Relaxed point defects in P (P-1)

Each is one defect in a periodic cell, named by the atoms that it adds and removes. Nearby atoms may have rearranged, and its site needn't be the most stable one. Unless it was free, the lattice is the bulk crystal's, which may come from another functional.

Si in place of one P atom (P47Si, charge -1), loosely relaxed in r2SCAN+rVV10:
48
Lattice="10.9838 -0.0167 0.0435 -3.4866 -10.5867 -0.0738 -3.6575 1.1979 -10.7616" pbc="T T T"
P 5.831 -2.244 -10.597
P 0.277 -2.265 -10.528
P -4.294 -7.554 -10.375
P 1.201 -7.544 -10.379
P -3.718 -5.472 -10.097
P 1.782 -5.462 -10.049
P -1.555 -9.6 -8.942
P -5.324 -6.317 -8.885
P 0.183 -6.336 -8.861
P 7.423 0.954 -8.824
P -2.228 -2.531 -7.919
Si 3.325 -2.51 -7.95
P -2.525 -8.255 -7.511
P 2.991 -8.248 -7.488
P 0.449 0.204 -7.474
P 5.939 0.214 -7.405
P -2.229 -4.448 -6.881
P -1.081 -9.75 -6.822
P 4.426 -9.724 -6.774
P 3.3 -4.493 -6.811
P 1.506 -3.238 -6.765
P 6.967 -3.201 -6.799
P -2.213 -2.591 -5.741
P 3.309 -2.622 -5.672
P 6.063 -6.81 -5.077
P 0.489 -6.872 -5.024
P -3.153 -6.199 -3.974
P 2.3 -6.204 -4.005
P -0.545 0.337 -4.041
P 4.951 0.338 -4.02
P 0.504 -4.982 -3.936
P 6.049 -4.948 -3.942
P -2.07 -9.606 -3.385
P 3.41 -9.58 -3.335
P 0.894 -1.14 -3.33
P 6.386 -1.12 -3.272
P 6.027 -6.866 -2.892
P 0.57 -6.883 -2.837
P -3.566 -10.361 -1.988
P 1.903 -10.337 -1.954
P 9.143 -3.042 -1.965
P 3.673 -3.078 -1.91
P 2.027 -3.909 -0.75
P 7.553 -3.889 -0.713
P 2.635 -1.842 -0.43
P 8.161 -1.827 -0.426
P -1.982 -7.159 -0.255
P 3.516 -7.142 -0.226

Si in place of one P atom (P47Si, charge +1), loosely relaxed in r2SCAN+rVV10:
48
Lattice="10.9838 -0.0167 0.0435 -3.4866 -10.5867 -0.0738 -3.6575 1.1979 -10.7616" pbc="T T T"
P 5.847 -2.278 -10.379
P 1.339 -7.497 -10.309
P 0.348 -2.38 -10.342
P 1.557 -5.338 -10.115
P -3.781 -5.469 -10.039
P -4.394 -7.56 -9.829
P -0.079 -6.395 -9.059
P 1.881 0.89 -8.863
P 7.508 0.849 -8.761
P 5.541 -6.004 -8.68
P 3.122 -2.554 -8.332
P 2.518 -4.503 -7.743
P -2.37 -2.513 -7.75
P 3.032 -8.276 -7.531
P -2.338 -8.31 -7.373
P 0.396 0.242 -7.396
P 5.943 0.202 -7.387
P 1.18 -3.01 -7.044
P 2.494 0.62 -6.792
P 4.395 -9.748 -6.674
P -2.359 -4.45 -6.736
P 6.85 -3.194 -6.603
Si 2.999 -1.962 -6.137
P -2.322 -2.603 -5.563
P 0.661 -6.776 -5.175
P 6.228 -6.995 -5.011
P 0.678 -4.783 -4.257
P 2.473 -6.034 -4.193
P 4.901 0.255 -4.04
P -3.066 -6.22 -3.882
P 6.033 -5.137 -3.87
P -0.448 0.099 -3.943
P -2.038 -9.543 -3.434
P 3.311 -9.532 -3.365
P 1.236 -1.135 -3.292
P 0.712 -6.567 -2.998
P 6.322 -1.062 -3.013
P 6.162 -7.059 -2.83
P 1.726 -10.129 -1.961
P -1.417 -3.062 -1.812
P 0.171 0.121 -1.848
P 3.828 -3.151 -1.712
P 7.796 -4.005 -0.887
P 2.13 -4.007 -0.623
P 3.49 -7.338 -0.459
P 8.245 -1.909 -0.469
P 2.734 -1.938 -0.245
P -2.021 -7.348 -0.135

Si in place of one P atom (P47Si, atomic moments summing to 0.4 μB), loosely relaxed in r2SCAN+rVV10:
48
Lattice="10.9838 -0.0167 0.0435 -3.4866 -10.5867 -0.0738 -3.6575 1.1979 -10.7616" pbc="T T T"
P 0.253 -2.27 -10.523
P 5.789 -2.271 -10.511
P -4.316 -7.554 -10.385
P 1.206 -7.573 -10.405
P -3.702 -5.48 -10.118
P 1.791 -5.498 -10.068
P 0.18 -6.377 -8.883
P -5.329 -6.292 -8.912
P 1.915 0.971 -8.881
P 7.433 0.963 -8.825
P -2.208 -2.534 -7.906
Si 3.279 -2.343 -7.882
P -2.523 -8.237 -7.545
P 2.988 -8.24 -7.495
P 0.427 0.233 -7.461
P 5.954 0.226 -7.4
P -2.21 -4.46 -6.871
P 1.527 -3.373 -6.872
P -1.087 -9.714 -6.824
P 4.435 -9.704 -6.769
P 6.993 -3.212 -6.791
P 3.31 -4.553 -6.699
P 3.35 -2.684 -5.66
P -2.203 -2.598 -5.721
P 0.493 -6.84 -5.053
P 6.076 -6.819 -5.084
P -0.555 0.348 -4.052
P -3.142 -6.202 -3.984
P 2.311 -6.17 -4.015
P 4.952 0.338 -4.02
P 0.486 -4.973 -3.918
P 6.06 -4.956 -3.931
P -2.074 -9.6 -3.399
P 0.891 -1.134 -3.365
P 3.413 -9.584 -3.339
P 6.385 -1.124 -3.259
P 0.591 -6.893 -2.866
P 6.042 -6.884 -2.898
P 1.9 -10.329 -1.953
P 3.673 -3.077 -1.897
P 9.149 -3.111 -1.884
P -0.074 0.206 -1.928
P 2.01 -3.909 -0.75
P 7.508 -3.889 -0.67
P 2.622 -1.84 -0.427
P 8.17 -1.832 -0.407
P -1.971 -7.143 -0.289
P 3.524 -7.156 -0.243

Si in place of one P atom (P47Si, charge +2, atomic moments summing to 0.5 μB), loosely relaxed in r2SCAN+rVV10:
48
Lattice="10.9838 -0.0167 0.0435 -3.4866 -10.5867 -0.0738 -3.6575 1.1979 -10.7616" pbc="T T T"
P 1.278 -7.833 -10.757
P -0.779 -0.855 -10.743
P 1.61 -5.683 -10.584
P 0.872 -2.282 -10.595
P 5.429 -2.497 -9.89
P -4.324 -7.613 -9.759
P -3.788 -5.486 -9.728
P 0.173 -6.673 -9.254
P 5.229 -6.15 -8.984
P -1.855 -9.446 -8.921
P 7.487 0.779 -8.739
P 1.372 -2.942 -7.81
P 2.868 -8.431 -7.543
P 2.548 -4.676 -7.516
P 3.605 -2.858 -7.518
P -1.877 -2.347 -7.415
P 6.068 -0.017 -7.291
P 0.499 0.338 -7.178
P 2.801 0.504 -7.133
P -1.978 -8.36 -6.958
P -2.06 -4.432 -6.765
P 4.428 -9.675 -6.653
P 7.173 -3.146 -6.73
Si 2.204 -1.624 -6.031
P 6.172 -6.566 -5.325
P -2.226 -2.809 -5.303
P 0.551 -6.615 -4.947
P 2.565 -5.786 -4.846
P 0.802 -4.471 -4.577
P 4.558 -0.333 -4.113
P 5.955 -4.805 -4.033
P -3.285 -6.089 -3.87
P -2.243 -9.457 -3.681
P 0.622 -0.988 -3.672
P 2.572 -9.426 -3.609
P -4.344 -10.01 -3.387
P 5.726 -6.813 -3.203
P 1.336 -5.893 -3.017
P 6.316 -0.946 -2.964
P 1.261 -10.313 -2.092
P 0.661 0.103 -1.781
P 3.443 -3.255 -1.736
P -1.191 -2.822 -1.072
P 7.982 -4.093 -0.98
P 3.362 -7.618 -0.608
P -1.617 -7.436 -0.403
P 7.955 -2.084 -0.106
P 2.466 -4.196 -0.014

One P vacancy (P47, charge -1), loosely relaxed in r2SCAN+rVV10:
47
Lattice="10.9838 -0.0167 0.0435 -3.4866 -10.5867 -0.0738 -3.6575 1.1979 -10.7616" pbc="T T T"
P 0.093 -2.423 -10.585
P 5.672 -2.328 -10.5
P -4.209 -7.574 -10.45
P 1.37 -7.24 -10.114
P -3.609 -5.502 -10.142
P 1.956 -5.227 -9.343
P -5.168 -6.381 -8.881
P -0.008 -6.035 -8.914
P 1.904 0.89 -8.893
P 7.503 0.945 -8.784
P 2.797 -2.739 -8.244
P -2.301 -2.521 -7.923
P 2.947 -8.272 -7.526
P 0.381 0.206 -7.481
P 5.913 0.187 -7.497
P -2.333 -8.341 -7.429
P 3.284 -4.701 -7.153
P -2.298 -4.399 -6.808
P 6.876 -3.186 -6.825
P 2.426 0.55 -6.811
P 4.327 -9.748 -6.698
P 1.843 -3.331 -6.506
P -2.355 -2.493 -5.741
P 6.156 -6.929 -5.067
P 0.536 -6.786 -5.131
P -0.546 0.295 -4.07
P 2.328 -6.174 -4.039
P -3.123 -6.134 -3.982
P 5.985 -5.027 -4.013
P 4.963 0.349 -3.988
P 0.495 -5.009 -3.871
P -2.078 -9.623 -3.42
P 0.906 -1.164 -3.355
P 3.449 -9.62 -3.336
P 6.372 -1.144 -3.256
P 0.614 -6.986 -2.949
P 6.104 -6.893 -2.878
P 1.943 -10.336 -1.93
P 9.1 -3.075 -1.868
P 3.62 -3.014 -1.924
P -0.072 0.191 -1.939
P 1.847 -3.76 -0.907
P 7.414 -3.877 -0.725
P 2.655 -1.805 -0.378
P 8.102 -1.839 -0.361
P 4.011 -6.719 -0.262
P -1.921 -7.157 -0.222

One P vacancy (P47, atomic moments summing to 0.4 μB), relaxed in r2SCAN+rVV10:
47
Lattice="10.9838 -0.0167 0.0435 -3.4866 -10.5867 -0.0738 -3.6575 1.1979 -10.7616" pbc="T T T"
P -4.235 -7.567 -10.454
P 5.672 -2.369 -10.475
P 0.157 -2.344 -10.532
P 1.244 -7.499 -10.354
P -3.606 -5.497 -10.163
P 1.933 -5.492 -9.855
P 0.099 -6.259 -8.96
P 4.01 -9.595 -8.869
P -5.161 -6.348 -8.887
P 1.87 0.928 -8.857
P 3.033 -2.551 -8.046
P -2.255 -2.524 -7.936
P 2.949 -8.276 -7.479
P 5.934 0.183 -7.501
P -2.451 -8.284 -7.44
P 0.376 0.219 -7.433
P 3.309 -4.486 -6.986
P -2.212 -4.426 -6.857
P 6.96 -3.225 -6.811
P 4.356 -9.757 -6.718
P 2.4 0.708 -6.749
P 1.845 -3.129 -6.44
P -2.261 -2.541 -5.75
P 6.109 -6.9 -5.053
P 0.532 -6.775 -5.125
P -0.564 0.32 -4.054
P 2.302 -6.187 -3.984
P -3.151 -6.099 -4.006
P 5.947 -5.018 -3.957
P 4.937 0.334 -4.007
P 0.481 -4.99 -3.86
P -2.096 -9.579 -3.418
P 3.423 -9.623 -3.37
P 0.924 -1.126 -3.386
P 6.367 -1.152 -3.289
P 0.547 -6.973 -2.946
P 6.113 -6.903 -2.869
P 1.932 -10.358 -1.952
P 3.623 -3.014 -1.88
P -0.057 0.182 -1.931
P 9.115 -3.056 -1.827
P 1.9 -3.804 -0.8
P 7.419 -3.883 -0.726
P 2.634 -1.799 -0.351
P 3.801 -6.956 -0.325
P 8.105 -1.858 -0.297
P -1.924 -7.135 -0.23

One P vacancy (P47, charge +3), loosely relaxed in r2SCAN+rVV10:
47
Lattice="10.9838 -0.0167 0.0435 -3.4866 -10.5867 -0.0738 -3.6575 1.1979 -10.7616" pbc="T T T"
P 4.01 -3.136 -10.748
P 0.932 -2.583 -10.589
P -4.57 -7.886 -10.277
P -3.823 -5.828 -10.256
P 1.697 -5.857 -10.16
P 1.419 -7.985 -9.72
P -0.196 -6.57 -9.186
P 5.522 -6.421 -8.898
P 7.373 0.749 -8.918
P 1.823 0.958 -8.725
P 3.637 -3.162 -8.236
P 2.324 -4.807 -7.957
P 1.551 -2.837 -8.04
P 2.67 -8.325 -7.875
P 5.682 0.084 -7.703
P -3.476 -3.555 -7.591
P -2.163 -1.809 -7.65
P -2.532 -8.114 -7.458
P 0.411 0.374 -7.169
P 7.708 0.208 -6.787
P -1.069 -9.543 -6.687
P -1.821 -3.271 -6.069
P 7.281 -2.245 -5.863
P 0.568 -6.053 -5.203
P 6.023 -7.531 -4.868
P 6.277 -5.368 -4.755
P 1.337 -4.098 -4.537
P 2.589 -5.876 -4.376
P -3.063 -6.68 -4.192
P -0.758 -0.444 -3.76
P 2.789 -9.243 -3.714
P 1.23 0.308 -3.241
P 0.833 -5.632 -3.072
P 6.125 -6.525 -2.92
P 0.421 -1.462 -2.219
P 1.52 -8.878 -2.007
P 5.972 -0.228 -2.006
P -3.897 -10.065 -1.891
P 8.369 -3.631 -1.945
P 3.839 -3.501 -1.867
P 3.836 -9.133 -1.816
P 3.407 -7.16 -0.507
P -2.122 -7.464 -0.354
P -1.229 -3.779 -0.272
P 8.232 -2.231 -0.256
P 3.4 -2.018 -0.277
P 2.451 -3.993 -0.233

One P vacancy (P47, charge +1), loosely relaxed in r2SCAN+rVV10:
47
Lattice="10.9838 -0.0167 0.0435 -3.4866 -10.5867 -0.0738 -3.6575 1.1979 -10.7616" pbc="T T T"
P 1.46 -7.454 -10.492
P 3.866 -2.679 -10.487
P 0.679 -2.435 -10.547
P 5.983 -2.194 -10.51
P 1.609 -5.31 -10.204
P -4.625 -7.54 -10.055
P -3.826 -5.502 -10.039
P -0.32 -6.324 -9.888
P 5.491 -6.047 -8.689
P 7.402 0.832 -8.613
P 2 0.906 -8.638
P 1.138 -2.592 -7.962
P 3.223 -2.856 -7.942
P 1.948 -4.551 -7.826
P -2.365 -2.262 -7.834
P 2.846 -8.229 -7.53
P -2.318 -8.047 -7.515
P 0.211 0.58 -7.419
P 5.769 0.249 -7.278
P -2.066 -4.266 -6.998
P 7.009 -3.256 -6.686
P -1.327 -9.731 -6.531
P 4.185 -9.629 -6.521
P -2.192 -2.526 -5.672
P 6.216 -6.944 -5.102
P 0.667 -6.789 -5.128
P 0.813 -4.691 -4.513
P -2.827 -6.229 -4.401
P 2.501 -6.051 -4.187
P -0.331 0.027 -3.873
P 1.447 -9.94 -3.771
P 6.326 -5.177 -3.82
P 3.552 -9.805 -3.198
P 1.128 -1.415 -3.125
P 6.037 -1.155 -3.14
P 6.729 -7.16 -2.989
P 0.669 -6.267 -3.001
P -2.053 -9.865 -2.848
P 3.731 -3.457 -1.881
P 2.02 -10.261 -1.689
P -0.162 -0.329 -1.723
P 8.486 -3.377 -1.625
P 4.126 -7.264 -1.154
P 3.094 -1.958 -0.378
P 2.258 -3.988 -0.333
P -2.136 -7.101 -0.139
P 8.154 -1.83 -0.092

One P vacancy (P47, charge -2, atomic moments summing to 0.4 μB), loosely relaxed in r2SCAN+rVV10:
47
Lattice="10.9838 -0.0167 0.0435 -3.4866 -10.5867 -0.0738 -3.6575 1.1979 -10.7616" pbc="T T T"
P 5.56 -2.483 -10.518
P -4.261 -7.713 -10.445
P 1.279 -7.287 -10.136
P -3.296 -5.819 -10.002
P 2.202 -5.221 -9.788
P 0.086 -5.645 -9.405
P -5.028 -6.468 -8.804
P 7.452 0.807 -8.756
P -1.331 -9.355 -8.739
P -2.481 -2.608 -8.005
P 3.019 -2.619 -7.956
P 3.015 -4.805 -7.69
P 0.499 0.144 -7.724
P 2.903 -8.325 -7.594
P 6.096 0.117 -7.193
P -2.47 -8.418 -7.126
P 1.397 -3.509 -6.947
P -2.157 -4.404 -6.814
P 4.517 -9.527 -6.732
P 6.903 -3.364 -6.655
P 2.349 0.479 -6.621
P -2.272 -2.46 -5.836
P 0.401 -6.8 -5.227
P 5.972 -6.773 -4.701
P 2.292 -6.274 -4.265
P 0.6 -4.909 -4.173
P -0.512 0.447 -4.054
P -3.082 -6.094 -3.986
P 1.378 -10.092 -3.749
P 6.114 -4.904 -3.59
P 3.533 -9.881 -3.454
P 6.093 -1.282 -3.397
P -2.072 -9.588 -3.256
P 0.698 -1.07 -3.058
P 0.561 -6.811 -3.04
P 6.314 -6.792 -2.526
P 3.336 -3.122 -2.205
P -3.757 -10.077 -1.956
P 8.894 -2.912 -1.784
P 5.759 0.12 -1.712
P 1.718 -3.753 -0.895
P 3.637 -7.419 -0.766
P 7.186 -3.471 -0.493
P 2.79 -1.894 -0.485
P 3.784 -3.832 -0.183
P -1.655 -7.045 -0.111
P 8.37 -1.69 -0.045

One interstitial H atom (HP48, charge +1), loosely relaxed in r2SCAN+rVV10:
49
Lattice="10.9838 -0.0167 0.0435 -3.4866 -10.5867 -0.0738 -3.6575 1.1979 -10.7616" pbc="T T T"
P 5.93 -2.276 -10.656
P 0.399 -2.077 -10.595
P -4.281 -7.574 -10.394
P 1.291 -7.431 -10.104
P -3.746 -5.466 -10.14
P 1.698 -5.291 -9.948
P -5.275 -6.363 -8.869
P 0.003 -6.281 -8.788
P 7.452 0.905 -8.813
P 2.021 0.957 -8.835
P 3.525 -2.852 -8.062
P -2.198 -2.552 -7.898
P 1.621 -3.853 -7.72
P 3.028 -8.278 -7.485
P -2.413 -8.238 -7.491
P 0.434 0.267 -7.505
P 5.914 0.212 -7.425
P -1.082 -9.8 -6.764
P -2.28 -4.434 -6.775
P 4.402 -9.793 -6.747
P 3.395 -4.638 -6.73
P 6.999 -3.098 -6.718
P 3.179 -2.591 -5.902
H 1.739 -2.524 -5.945
P -2.153 -2.525 -5.706
P 0.642 -6.821 -5.092
P 6.029 -6.849 -5.004
P -0.548 0.383 -4.067
P 0.599 -4.902 -4.028
P -3.177 -6.203 -3.938
P 2.358 -6.196 -3.885
P 6.026 -4.956 -3.897
P 4.901 0.327 -3.947
P -2.082 -9.59 -3.358
P 3.411 -9.625 -3.377
P 0.831 -1.113 -3.283
P 6.332 -1.146 -3.192
P 0.491 -6.779 -2.916
P 6.015 -6.859 -2.82
P -3.634 -10.293 -1.993
P 3.658 -3.03 -1.962
P 9.156 -3.043 -1.99
P 1.932 -10.287 -1.897
P 2.131 -3.908 -0.672
P 7.619 -3.935 -0.731
P 2.609 -1.787 -0.489
P 8.211 -1.858 -0.404
P -2.023 -7.211 -0.233
P 3.504 -7.117 -0.157

One interstitial H atom (HP48, charge -1), loosely relaxed in r2SCAN+rVV10:
49
Lattice="10.9838 -0.0167 0.0435 -3.4866 -10.5867 -0.0738 -3.6575 1.1979 -10.7616" pbc="T T T"
P 0.367 -2.26 -10.589
P 6.033 -2.143 -10.578
P -4.321 -7.433 -10.467
P 1.085 -7.607 -10.411
P 1.681 -5.515 -10.214
P -3.724 -5.38 -10.047
P -5.402 -6.264 -8.959
P 0.106 -6.312 -8.941
P 2.002 0.77 -8.821
P 7.369 0.838 -8.766
H 4.777 -2.524 -8.129
P 3.348 -2.435 -8.073
P -2.152 -2.52 -7.847
P -2.549 -8.31 -7.709
P 2.962 -8.24 -7.537
P 0.464 0.142 -7.418
P 5.906 0.241 -7.26
P 3.033 -4.4 -7.111
P -2.24 -4.431 -6.803
P -1.126 -9.654 -6.748
P 4.404 -9.658 -6.721
P 7.028 -3.095 -6.692
P 1.166 -3.407 -6.486
P 3.134 -2.62 -5.879
P -2.113 -2.573 -5.667
P 6.144 -6.768 -5.066
P 0.553 -6.757 -5.049
P 0.655 -4.674 -4.432
P 2.353 -6.016 -4.084
P -4.106 -10.144 -4.014
P -3.098 -6.113 -3.942
P 6.069 -4.907 -3.93
P 4.805 0.369 -3.93
P -2.095 -9.574 -3.354
P 3.243 -9.48 -3.304
P 0.799 -1.094 -3.324
P 6.32 -1.051 -3.228
P 6.077 -6.823 -2.886
P 0.69 -6.743 -2.857
P -1.638 -3.413 -2.007
P 3.686 -3.091 -1.962
P -3.553 -10.327 -1.911
P 1.815 -10.301 -1.892
P 8.436 -1.821 -0.757
P 2.087 -3.929 -0.744
P 7.705 -3.863 -0.572
P 2.697 -1.848 -0.455
P 3.395 -7.228 -0.32
P -1.939 -6.976 -0.325

One interstitial H atom (HP48, atomic moments summing to 0.5 μB), loosely relaxed in r2SCAN+rVV10:
49
Lattice="10.9838 -0.0167 0.0435 -3.4866 -10.5867 -0.0738 -3.6575 1.1979 -10.7616" pbc="T T T"
P 0.386 -2.242 -10.587
P 6.02 -2.099 -10.601
P -4.352 -7.455 -10.451
P 1.103 -7.605 -10.403
P 1.709 -5.516 -10.208
P -3.739 -5.4 -10.037
P 0.125 -6.309 -8.934
P 5.548 -6.282 -8.926
P 1.987 0.787 -8.822
P 7.393 0.824 -8.757
H 4.734 -2.567 -8.081
P 3.312 -2.448 -8.013
P -2.208 -2.498 -7.881
P -2.529 -8.269 -7.713
P 2.982 -8.247 -7.548
P 0.434 0.203 -7.409
P 5.914 0.239 -7.259
P 3.056 -4.438 -7.07
P -2.243 -4.428 -6.863
P 4.41 -9.665 -6.706
P -1.132 -9.64 -6.749
P 7.009 -3.123 -6.698
P 1.213 -3.447 -6.394
P 3.183 -2.658 -5.809
P -2.129 -2.575 -5.701
P 0.674 -6.8 -5.162
P 6.123 -6.77 -5.086
P 0.695 -4.762 -4.363
P 2.452 -6.046 -4.13
P -3.113 -6.143 -3.964
P 4.812 0.361 -3.971
P 6.076 -4.913 -3.934
P -0.629 0.428 -3.937
P -2.11 -9.574 -3.353
P 3.263 -9.481 -3.343
P 0.801 -1.095 -3.307
P 6.318 -1.036 -3.233
P 0.702 -6.683 -2.975
P 6.062 -6.838 -2.902
P -1.757 -3.341 -2.011
P 3.699 -3.075 -1.955
P -3.561 -10.325 -1.903
P 1.814 -10.27 -1.916
P 2.107 -3.921 -0.725
P 8.37 -1.778 -0.706
P 7.661 -3.834 -0.515
P 2.7 -1.837 -0.451
P 3.42 -7.216 -0.306
P -1.954 -6.991 -0.336

One interstitial Na atom (NaP48, charge +1), relaxed in r2SCAN+rVV10:
49
Lattice="10.9838 -0.0167 0.0435 -3.4866 -10.5867 -0.0738 -3.6575 1.1979 -10.7616" pbc="T T T"
P 1.299 -7.513 -10.762
P -4.414 -7.517 -10.602
P 0.405 -2.233 -10.613
P 5.746 -1.992 -10.522
P -3.761 -5.508 -10.045
P 1.711 -5.565 -9.887
Na 4.328 0.498 -9.135
P 0.104 -6.776 -9.048
P -5.405 -6.451 -8.963
P -2.132 -9.598 -8.883
P 7.515 0.722 -8.642
P -2.145 -2.627 -7.945
P 3.356 -2.354 -7.906
P 2.907 -8.406 -7.501
P -2.734 -8.221 -7.307
P 0.341 0.207 -7.053
P 3.392 -4.321 -6.974
P 6.258 0.018 -6.971
P -1.119 -9.615 -6.898
P -2.026 -4.515 -6.854
P 7.074 -3.431 -6.878
P 1.573 -3.098 -6.899
P 4.599 -9.467 -6.645
P -2.225 -2.631 -5.757
P 3.331 -2.524 -5.726
P 0.641 -6.786 -5.088
P 6.005 -6.613 -5.041
P 1.306 -10.038 -4.051
P 0.76 -4.839 -4.101
P -3.136 -6.156 -3.993
P 2.456 -6.212 -4.007
P 6.118 -4.845 -3.764
P -0.694 0.359 -3.817
P -2.136 -9.617 -3.382
P 0.822 -1.151 -3.375
P 3.312 -9.608 -3.281
P 6.093 -1.087 -3.346
P 6.068 -6.84 -2.871
P 0.624 -6.665 -2.906
P -1.554 -3.325 -1.973
P 3.574 -3.096 -1.956
P 1.744 -10.318 -1.932
P 0.045 0.125 -1.777
P 8.104 -1.885 -1.013
P 7.665 -4.009 -0.807
P 2.066 -3.917 -0.604
P 2.682 -1.833 -0.406
P 3.522 -7.105 -0.272
P -2.034 -7.006 -0.273

One interstitial Na atom (NaP48, atomic moments summing to 0.3 μB), loosely relaxed in r2SCAN+rVV10:
49
Lattice="10.9838 -0.0167 0.0435 -3.4866 -10.5867 -0.0738 -3.6575 1.1979 -10.7616" pbc="T T T"
P 1.369 -7.497 -10.73
P 0.408 -2.247 -10.669
P -4.436 -7.541 -10.593
P 5.786 -1.885 -10.529
P -3.708 -5.585 -9.955
P 1.544 -5.544 -9.78
P 0.001 -6.914 -9.058
Na 4.365 0.551 -9.034
P -5.378 -6.516 -8.895
P 1.348 0.883 -8.74
P 7.515 0.793 -8.644
P -2.107 -2.57 -7.906
P 3.439 -2.369 -7.921
P 2.967 -8.329 -7.448
P -2.758 -8.323 -7.243
P 3.338 -4.394 -7.112
P -1.037 -9.641 -6.886
P -2.113 -4.535 -6.947
P 1.618 -3.009 -6.903
P 0.448 0.045 -6.942
P 6.355 0.068 -6.908
P 7.076 -3.294 -6.842
P 4.741 -9.39 -6.696
P 3.462 -2.665 -5.762
P -2.138 -2.708 -5.728
P 0.537 -6.694 -5.183
P 5.934 -6.455 -5.078
P 2.365 -6.192 -4.083
P 0.679 -4.803 -4.083
P 1.261 -10.018 -4.038
P -3.162 -6.18 -4.049
P -0.715 0.406 -3.8
P 6.162 -4.821 -3.62
P 0.811 -1.124 -3.474
P -2.143 -9.595 -3.417
P 6.088 -1.076 -3.431
P 3.283 -9.598 -3.318
P 0.537 -6.696 -2.996
P 6.046 -6.894 -2.942
P -1.586 -3.236 -1.982
P 3.523 -3.152 -2.006
P 1.769 -10.363 -1.943
P 0.097 0.092 -1.798
P 8.038 -1.845 -0.982
P 7.698 -3.982 -0.757
P 2.045 -3.924 -0.598
P 2.689 -1.844 -0.46
P 3.459 -7.221 -0.291
P -2.004 -6.968 -0.176

One interstitial Na atom (NaP48, charge -1), loosely relaxed in r2SCAN+rVV10:
49
Lattice="10.9838 -0.0167 0.0435 -3.4866 -10.5867 -0.0738 -3.6575 1.1979 -10.7616" pbc="T T T"
P 0.945 -7.599 -10.758
P -4.809 -7.731 -10.534
P 0.348 -2.109 -10.499
P 5.792 -2.477 -10.411
P -0.702 -6.417 -9.939
P 1.366 -5.883 -9.47
P 5.255 -6.563 -8.861
P 7.251 0.901 -8.811
P -2.165 -9.579 -8.738
Na -3.564 -4.697 -8.515
P 3.614 -7.767 -7.782
P -0.422 -8.986 -7.547
P 3.229 -2.115 -7.546
P -2.332 -7.971 -7.267
P 7.509 -2.054 -7.238
P -1.272 -1.789 -7.192
P 4.965 -9.389 -7.102
P 4.439 -3.825 -6.936
P 6.573 0.027 -6.888
P -1.344 -3.951 -6.849
P 2.243 -3.947 -6.835
P 1.394 0.549 -6.534
P -2.326 -2.556 -5.476
P 1.097 -6.85 -5.374
P 3.349 -2.669 -5.432
P 5.297 -6.477 -4.958
P -3.623 -5.734 -4.845
P 0.418 -5.243 -4.042
P -0.766 0.205 -3.795
P 4.75 0.209 -3.832
P -0.048 -7.304 -3.494
P 2.003 -6.607 -3.398
P 5.831 -5.007 -3.435
P 0.451 -1.543 -3.382
P 6.53 -7.064 -3.257
P -2.214 -10.132 -3.112
P 3.209 -9.773 -3.128
P 6.127 -1.295 -3.026
P 8.834 -3.583 -1.736
P 3.051 -3.221 -1.706
P -0.284 -0.307 -1.726
P 5.138 0.129 -1.683
P 4.242 -6.777 -0.728
P -0.548 -6.923 -0.438
P 8.029 -2.14 -0.3
P 8.319 -7.479 -0.201
P 7.419 -4.233 -0.208
P 2.316 -1.962 -0.067
P 2 -4.12 -0.021

One interstitial S atom (P48S, charge -2), loosely relaxed in r2SCAN+rVV10:
49
Lattice="10.9838 -0.0167 0.0435 -3.4866 -10.5867 -0.0738 -3.6575 1.1979 -10.7616" pbc="T T T"
P -4.564 -7.319 -10.689
P -0.368 -6.035 -10.734
P 0.432 -2.239 -10.591
P 5.936 -1.922 -10.646
P 1.06 -7.633 -10.333
P -3.934 -5.369 -9.98
P 1.564 -5.57 -9.812
P 5.06 -6.093 -9.453
P 7.372 0.938 -8.761
P 0.037 -6.652 -8.678
P 2.625 -0.294 -8.55
P -2.627 -8.621 -8.236
P -2.09 -2.429 -7.896
P 3.415 -2.364 -7.872
P 0.651 -0.196 -7.583
P 3.008 -8.222 -7.432
P 6.014 0.233 -7.198
S -3.947 -7.546 -7.139
P 1.717 -3.468 -7.004
P 7.009 -3.196 -7.026
P -2.172 -4.389 -6.92
P -1.178 -9.648 -6.821
P 4.55 -9.602 -6.762
P 3.444 -4.687 -6.401
P -2.34 -2.554 -5.744
P 3.218 -2.597 -5.707
P 0.612 -6.868 -4.952
P 5.953 -5.077 -4.423
P 5.825 -7.246 -4.345
P 2.419 -5.94 -4.167
P -0.513 0.208 -4.172
P 0.51 -4.919 -3.985
P 4.799 0.407 -3.959
P -3.327 -6.237 -3.762
P -2.169 -9.589 -3.369
P 3.305 -9.655 -3.293
P 6.168 -1.159 -3.309
P 0.878 -1.143 -3.179
P 0.71 -6.73 -2.767
P 5.858 -6.075 -2.473
P -3.774 -10.301 -2.061
P 9.085 -3.132 -2.011
P 3.61 -3.188 -1.946
P 5.276 0.195 -1.835
P -1.751 -6.726 -0.826
P 2.088 -3.917 -0.57
P 8.088 -1.735 -0.646
P 7.656 -3.872 -0.533
P 2.748 -1.836 -0.45
